Relaxed structures from a DFT study of these cases:
- dichlorobis(cyclopentadienyl)hafnium adsorbed on a full inhibitor layer of aniline (bound by aniline → C6H6N* + ½ H2; 2.0 per nm²) on bare W(110)
- the reaction HfCp2Cl2 → C10H9Cl2Hf* + H* (by C-H scission; HfCp2Cl2 = dichlorobis(cyclopentadienyl)hafnium) at a full inhibitor layer of aniline (bound by aniline → C6H6N* + ½ H2; 2.0 per nm²) on bare W(110)
- the reaction [C6H5N]H* + HfCp2Cl2 → [C6H5N]Hf(C5H5)2Cl* + HCl (HfCp2Cl2 = dichlorobis(cyclopentadienyl)hafnium) at a full inhibitor layer of aniline (bound by aniline → C6H6N* + ½ H2; 2.0 per nm²) on bare W(110)
- dichlorobis(cyclopentadienyl)hafnium adsorbed on a full inhibitor layer of aniline (bound by aniline → C6H6N* + ½ H2; 2.0 per nm²), less one molecule per cell, on bare W(110)
- the reaction HfCp2Cl2 → Hf(C5H5)2Cl* + Cl* (HfCp2Cl2 = dichlorobis(cyclopentadienyl)hafnium) at a full inhibitor layer of aniline (bound by aniline → C6H6N* + ½ H2; 2.0 per nm²), less one molecule per cell, on bare W(110)

They can include metastable forms and reference structures, such as a clean host or a free molecule. Learned potentials proposed many of the starting structures, and made any amorphous part.

A slab (C22Cl2H22HfN2W84), relaxed in r2SCAN+rVV10 with the first 42 atoms held:
133
Lattice="12.9382 0 0 -5.9863 11.47 0 0 0 27.5" pbc="T T F"
W 3.862 0.273 6
W 11.586 0.819 6
W 6.373 1.365 6
W 1.159 1.912 6
W 8.883 2.458 6
W 3.669 3.004 6
W -1.545 3.55 6
W 6.179 4.096 6
W 0.965 4.643 6
W 8.69 5.189 6
W 3.476 5.735 6
W -1.738 6.281 6
W 5.986 6.827 6
W 0.772 7.374 6
W 8.497 7.92 6
W 3.283 8.466 6
W -1.931 9.012 6
W 5.793 9.558 6
W 0.579 10.104 6
W -4.635 10.651 6
W 3.09 11.197 6
W 0 0 8.235
W 7.724 0.546 8.235
W 2.51 1.092 8.235
W 10.235 1.639 8.235
W 5.021 2.185 8.235
W -0.193 2.731 8.235
W 7.531 3.277 8.235
W 2.317 3.823 8.235
W 10.042 4.37 8.235
W 4.828 4.916 8.235
W -0.386 5.462 8.235
W 7.338 6.008 8.235
W 2.124 6.554 8.235
W -3.09 7.101 8.235
W 4.635 7.647 8.235
W -0.579 8.193 8.235
W 7.145 8.739 8.235
W 1.931 9.285 8.235
W -3.283 9.832 8.235
W 4.441 10.378 8.235
W -0.772 10.924 8.235
W 6.381 1.344 10.436
W 8.878 2.465 10.45
W 0.946 4.658 10.424
W 3.853 0.283 10.483
W 11.586 0.799 10.473
W 1.166 1.916 10.488
W 3.681 3.015 10.514
W -1.566 3.539 10.475
W 6.188 4.078 10.462
W 8.7 5.208 10.478
W 3.463 5.727 10.481
W -1.743 6.29 10.48
W 5.971 6.808 10.488
W 0.767 7.394 10.455
W 8.49 7.919 10.486
W 3.299 8.483 10.487
W -1.95 8.993 10.483
W 5.808 9.557 10.493
W 0.573 10.091 10.464
W -4.629 10.658 10.471
W 3.105 11.193 10.488
W 7.501 3.25 12.527
W -0.765 10.91 12.548
W 7.678 0.525 12.607
W -0.164 2.776 12.59
W -0.443 5.45 12.602
W 7.379 5.984 12.629
W 2.087 6.556 12.582
W 4.647 7.613 12.649
W 7.127 8.734 12.599
W -3.279 9.844 12.648
W 0.009 0.017 12.733
W 2.526 1.077 12.717
W 10.175 1.613 12.692
W 5.018 2.15 12.703
W 2.209 3.915 12.733
W 10.09 4.335 12.687
W -0.615 8.139 12.73
W 1.897 9.291 12.656
W 4.964 4.87 12.785
W -3.07 7.118 12.779
W 4.415 10.318 12.832
N 3.735 1.827 14.42
C 11.978 1.682 14.526
N 9.889 2.987 14.457
C 4.075 6.037 14.538
C 2.689 5.438 14.568
C 3.795 3.237 14.66
C 9.788 0.558 14.85
C 10.547 1.786 14.811
H -0.402 2.621 14.759
H 8.938 2.933 14.823
C 2.563 3.984 14.842
H 4.137 7.113 14.822
H -3.532 10.479 14.798
C 12.692 0.445 14.88
Cl 0.81 8.669 14.894
C 5.917 10.708 14.889
C 5.078 3.832 14.953
C 5.208 5.244 14.999
C 4.458 10.725 14.989
H 0.063 5.126 15.139
H 1.95 6.041 15.098
Cl 8.928 6.749 15.122
H 8.744 0.611 15.164
H 4.078 1.252 15.185
H 5.9 3.194 15.261
H 6.394 9.808 15.269
H -0.895 10.827 15.324
H 6.087 5.717 15.418
H 0.638 0.518 15.504
H 1.858 3.627 15.587
C -2.964 10.046 15.634
H 3.986 9.983 15.623
Hf -1.75 7.767 15.742
H -2.419 4.644 15.898
C -0.431 5.589 15.987
C -1.617 10.317 15.953
C -1.739 5.302 16.412
C -3.534 9.333 16.719
H -4.553 8.987 16.781
C 0.137 6.504 16.918
H 1.138 6.901 16.899
C -1.339 9.745 17.216
C -2.005 6.059 17.576
C -2.539 9.163 17.698
H -0.387 9.774 17.724
C -0.826 6.77 17.906
H -2.933 6.067 18.127
H -2.672 8.668 18.647
H -0.686 7.42 18.754

A slab (C12H12N2W84), relaxed in r2SCAN+rVV10 with the first 42 atoms held:
110
Lattice="12.9382 0 0 -5.9863 11.47 0 0 0 22.5" pbc="T T F"
W 3.862 0.273 6
W 11.586 0.819 6
W 6.373 1.365 6
W 1.159 1.912 6
W 8.883 2.458 6
W 3.669 3.004 6
W -1.545 3.55 6
W 6.179 4.096 6
W 0.965 4.643 6
W 8.69 5.189 6
W 3.476 5.735 6
W -1.738 6.281 6
W 5.986 6.827 6
W 0.772 7.374 6
W 8.497 7.92 6
W 3.283 8.466 6
W -1.931 9.012 6
W 5.793 9.558 6
W 0.579 10.104 6
W -4.635 10.651 6
W 3.09 11.197 6
W 0 0 8.235
W 7.724 0.546 8.235
W 2.51 1.092 8.235
W 10.235 1.639 8.235
W 5.021 2.185 8.235
W -0.193 2.731 8.235
W 7.531 3.277 8.235
W 2.317 3.823 8.235
W 10.042 4.37 8.235
W 4.828 4.916 8.235
W -0.386 5.462 8.235
W 7.338 6.008 8.235
W 2.124 6.554 8.235
W -3.09 7.101 8.235
W 4.635 7.647 8.235
W -0.579 8.193 8.235
W 7.145 8.739 8.235
W 1.931 9.285 8.235
W -3.283 9.832 8.235
W 4.441 10.378 8.235
W -0.772 10.924 8.235
W 6.38 1.342 10.448
W 0.953 4.654 10.423
W 3.857 0.281 10.487
W 11.588 0.801 10.476
W 1.169 1.914 10.493
W 8.879 2.469 10.456
W 3.681 3.011 10.512
W -1.565 3.539 10.477
W 6.186 4.077 10.463
W 8.693 5.199 10.476
W 3.464 5.723 10.477
W -1.753 6.279 10.47
W 5.968 6.81 10.49
W 0.767 7.387 10.452
W 8.485 7.917 10.481
W 3.295 8.479 10.49
W -1.94 9.01 10.471
W 5.805 9.559 10.486
W 0.579 10.097 10.467
W -4.629 10.656 10.469
W 3.108 11.204 10.485
W 7.5 3.257 12.532
W 7.692 0.515 12.619
W -0.168 2.785 12.596
W -0.438 5.446 12.58
W 7.386 6.002 12.64
W 2.077 6.571 12.617
W -0.59 8.166 12.632
W 7.14 8.721 12.621
W 1.912 9.264 12.621
W -3.27 9.839 12.622
W -0.749 10.868 12.604
W 0.011 0.014 12.734
W 2.538 1.041 12.739
W 10.174 1.632 12.69
W 5.021 2.143 12.691
W 2.212 3.909 12.734
W 10.091 4.38 12.747
W -3.084 7.1 12.655
W 4.647 7.616 12.657
W 4.959 4.871 12.78
W 4.42 10.324 12.825
N 3.745 1.812 14.419
C 11.97 1.697 14.525
N 9.895 3.011 14.469
C 2.644 5.412 14.589
C 4.024 6.031 14.56
C 3.788 3.221 14.666
C 9.776 0.578 14.841
C 10.54 1.804 14.808
H -0.416 2.638 14.761
C 2.549 3.954 14.844
C 12.678 0.458 14.877
H 8.957 2.989 14.866
H 4.077 7.095 14.867
C 5.905 10.724 14.906
C 5.062 3.836 14.952
C 5.168 5.245 15.003
C 4.448 10.745 14.984
H 1.878 5.986 15.122
H 8.734 0.633 15.163
H 4.128 1.23 15.157
H 5.893 3.211 15.262
H 6.385 9.829 15.292
H 6.044 5.731 15.416
H 0.642 0.521 15.474
H 1.828 3.572 15.558
H 3.97 10.004 15.614

A slab (C22Cl2H22HfN2W84), relaxed in r2SCAN+rVV10 with the first 42 atoms held:
133
Lattice="12.9382 0 0 -5.9863 11.47 0 0 0 27.5" pbc="T T F"
W 3.862 0.273 6
W 11.586 0.819 6
W 6.373 1.365 6
W 1.159 1.912 6
W 8.883 2.458 6
W 3.669 3.004 6
W -1.545 3.55 6
W 6.179 4.096 6
W 0.965 4.643 6
W 8.69 5.189 6
W 3.476 5.735 6
W -1.738 6.281 6
W 5.986 6.827 6
W 0.772 7.374 6
W 8.497 7.92 6
W 3.283 8.466 6
W -1.931 9.012 6
W 5.793 9.558 6
W 0.579 10.104 6
W -4.635 10.651 6
W 3.09 11.197 6
W 0 0 8.235
W 7.724 0.546 8.235
W 2.51 1.092 8.235
W 10.235 1.639 8.235
W 5.021 2.185 8.235
W -0.193 2.731 8.235
W 7.531 3.277 8.235
W 2.317 3.823 8.235
W 10.042 4.37 8.235
W 4.828 4.916 8.235
W -0.386 5.462 8.235
W 7.338 6.008 8.235
W 2.124 6.554 8.235
W -3.09 7.101 8.235
W 4.635 7.647 8.235
W -0.579 8.193 8.235
W 7.145 8.739 8.235
W 1.931 9.285 8.235
W -3.283 9.832 8.235
W 4.441 10.378 8.235
W -0.772 10.924 8.235
W 6.37 1.341 10.441
W 8.865 2.47 10.436
W 0.939 4.638 10.449
W -1.743 6.277 10.448
W 0.781 7.386 10.447
W 3.85 0.266 10.507
W 11.592 0.826 10.475
W 1.164 1.907 10.498
W 3.683 3.012 10.502
W -1.565 3.54 10.471
W 6.183 4.085 10.454
W 8.692 5.206 10.453
W 3.47 5.727 10.48
W 5.969 6.812 10.486
W 8.499 7.934 10.472
W 3.296 8.47 10.476
W -1.929 8.997 10.477
W 5.802 9.574 10.498
W 0.576 10.093 10.483
W -4.623 10.665 10.484
W 3.092 11.194 10.482
W 7.485 3.253 12.523
W 7.706 0.592 12.615
W -0.44 5.457 12.587
W 7.38 5.986 12.634
W 2.09 6.613 12.597
W 7.158 8.717 12.58
W 2.547 1.091 12.678
W 10.162 1.643 12.679
W 5.014 2.158 12.658
W 2.228 3.931 12.713
W 10.067 4.357 12.651
W -3.075 7.105 12.672
W 4.67 7.636 12.662
W -0.587 8.13 12.673
W 1.935 9.271 12.659
W 4.484 10.374 12.687
W -0.725 10.816 12.65
W 0.02 0.003 12.778
W -0.182 2.727 12.751
W 4.967 4.897 12.79
W -3.255 9.811 12.778
N 3.777 1.84 14.39
N 9.942 3.126 14.412
H -3.72 10.808 14.389
C 2.716 5.44 14.547
C 3.825 3.249 14.63
C 4.1 6.043 14.551
C 10.908 2.149 14.721
Cl 1.109 10.801 14.664
C 10.404 0.787 14.803
C 2.583 3.986 14.813
H -0.05 5.394 14.795
H 4.149 7.114 14.843
C 5.406 11.177 14.754
C 0.28 1.4 14.92
C -0.629 2.527 14.9
H 9.061 2.937 14.885
Cl 8.962 6.33 14.947
C 12.781 0.041 14.985
C 5.099 3.845 14.959
C 5.224 5.251 15.024
H 1.984 6.016 15.11
H 5.108 10.199 15.142
H 4.119 1.27 15.158
C -3.322 10.033 15.18
H 9.468 0.609 15.323
H 1.287 1.588 15.275
H 5.922 3.202 15.253
H 6.105 5.722 15.438
H 1.08 7.817 15.361
Hf -2.072 8.023 15.365
H -0.403 3.375 15.54
H -5.519 10.815 15.517
H 1.883 3.644 15.572
C -0.374 6.117 15.551
H 7.831 8.769 15.597
H -1.36 10.966 15.757
C 0.28 7.335 15.903
C -4.193 9.218 15.962
C -2.22 10.378 16.04
H -2.018 4.999 16.53
C -1.348 5.845 16.534
C -0.276 7.776 17.12
C -3.62 9.017 17.228
C -2.423 9.765 17.288
C -1.29 6.867 17.506
H 0.043 8.655 17.656
H -4.032 8.406 18.018
H -1.765 9.825 18.139
H -1.907 6.934 18.389
